Relaxed point defects in BaMgCdTe3 (Cmcm)

Each is one defect in a periodic cell, named by the atoms that it adds and removes. Nearby atoms may have rearranged, and its site needn't be the most stable one. Unless it was free, the lattice is the bulk crystal's, which may come from another functional.

One Ba vacancy (Ba9Cd10Mg10Te30), relaxed in r2SCAN:
59
Lattice="0 0 11.5168 -11.3103 -7.5738 0 0 -15.1476 11.5168" pbc="T T T"
Te -6.895 -6.456 2.746
Cd -9.234 -8.165 2.837
Ba -4.471 -3.739 3.105
Te -4.513 -9.556 5.272
Te -8.906 -9.482 5.254
Te -2.404 -1.909 5.254
Mg -2.238 -7.573 5.628
Mg -6.836 -7.505 5.598
Mg 0 -0.005 5.774
Te 0 -5.638 6.202
Te -4.566 -5.624 6.298
Ba -9.102 -11.528 8.42
Ba -2.209 -3.954 8.42
Te 0 -1.192 8.44
Cd 0 -7.205 8.483
Cd -6.751 -14.81 8.579
Ba -4.549 -11.484 8.618
Cd -4.56 -7.236 8.579
Cd -9.033 -7.135 8.614
Te -9.029 -16.432 8.805
Te -2.282 -8.858 8.805
Te -6.853 -8.839 9.036
Te -6.945 -13.077 10.831
Te 0 -5.605 10.761
Te -4.365 -5.503 10.831
Te -2.308 -13.091 10.918
Mg -9.182 -15.092 11.488
Mg -4.882 -14.909 11.511
Mg -2.129 -7.518 11.488
Mg -6.428 -7.335 11.511
Mg 0 -14.686 11.587
Te -9.906 -9.746 12.114
Te -1.404 -2.172 12.114
Te -6.587 -17.268 12.236
Te -4.723 -9.694 12.236
Te 0 -9.618 12.153
Te -4.415 -14.03 14.263
Te -9.06 -13.923 14.292
Te -2.25 -6.349 14.292
Ba -9.011 -18.742 14.42
Cd -2.076 -15.739 14.354
Cd -6.825 -15.584 14.44
Ba -2.299 -11.168 14.42
Cd -4.485 -8.01 14.44
Cd 0 -8.006 14.436
Te 0 -13.828 14.485
Ba -6.839 -11.313 14.621
Te 0 -9.608 16.733
Te -6.797 -17.129 16.789
Mg -9.073 -15.146 17.145
Mg -4.474 -15.079 17.115
Te -6.744 -13.197 17.815
Te -9.006 -20.661 17.859
Te -2.304 -13.087 17.859
Ba -6.761 -19.057 20.134
Cd -2.278 -14.709 20.131
Ba 0 -11.499 20.104
Te -4.457 -16.413 20.553
Te -9.002 -20.664 22.435
